Relaxed crystal structures

Mg3MnSe4 (P-43m), relaxed in r2SCAN+rVV10:
{"group": "P-43m", "cell": {"a": 5.908}, "sites": [["Mg", "3c", 0, 0.5, 0.5], ["Mn", "1a", 0, 0, 0], ["Se", "4e", 0.2482, 0.2482, 0.2482]]}

Cd2MnTe3 (P3m1), relaxed in r2SCAN+rVV10:
{"group": "P3m1", "cell": {"a": 4.556, "c": 11.136}, "sites": [["Cd", "1a", 0, 0, 0], ["Cd", "1b", "1/3", "2/3", 0.3413], ["Mn", "1c", "2/3", "1/3", 0.6662], ["Te", "1a", 0, 0, 0.2528], ["Te", "1b", "1/3", "2/3", 0.595], ["Te", "1c", "2/3", "1/3", 0.9106]]}

Zn3MnS4 (I-42m), relaxed in r2SCAN+U:
{"group": "I-42m", "cell": {"a": 5.455, "c": 10.898}, "sites": [["Mn", "2a", 0, 0, 0], ["Zn", "2b", 0, 0, 0.5], ["Zn", "4d", 0, 0.5, 0.25], ["S", "8i", 0.2574, 0.2574, 0.1281]]}

Zn3MnSe4 (P-43m), relaxed in r2SCAN+rVV10:
{"group": "P-43m", "cell": {"a": 5.693}, "sites": [["Zn", "3c", 0, 0.5, 0.5], ["Mn", "1a", 0, 0, 0], ["Se", "4e", 0.2545, 0.2545, 0.2545]]}
